Relaxed structures from a DFT study of the gas-phase reaction SiCl(CH3)3 + cyclo[OSiH2OSiH2OSiH2] → Si(CH3)3(OSiH2OSiH2OSiH2Cl); second reactant: a molecular model of a siloxane ring of three Si, surface modeled: silica

They can include metastable forms and fragments. Learned potentials proposed many of the starting structures.

A free molecule (3 C, 1 Cl, 15 H, 3 O and 4 Si atoms, singlet), relaxed in ωB97X-D3(BJ):
26
pbc="F F F"
C -1.786 1.12 2.278
H -1.57 1.941 2.981
H -2.794 1.285 1.865
H -1.803 0.181 2.854
Si -0.502 1.069 0.924
C -0.498 2.659 -0.042
H -1.493 2.859 -0.47
H -0.231 3.508 0.608
H 0.229 2.616 -0.866
C 1.175 0.692 1.644
H 1.944 0.649 0.858
H 1.471 1.467 2.37
H 1.168 -0.277 2.168
O -0.905 -0.147 -0.139
Si -1.358 -1.705 -0.068
H -2.105 -2.022 -1.307
H -2.174 -1.973 1.138
O -0.034 -2.672 0.023
Si 1.375 -2.687 -0.802
H 1.773 -4.091 -1.029
H 2.407 -1.94 -0.049
O 1.164 -1.985 -2.269
Si 1.056 -0.57 -3.056
H 1.573 -0.75 -4.427
H -0.328 -0.061 -3.047
Cl 2.247 0.833 -2.138
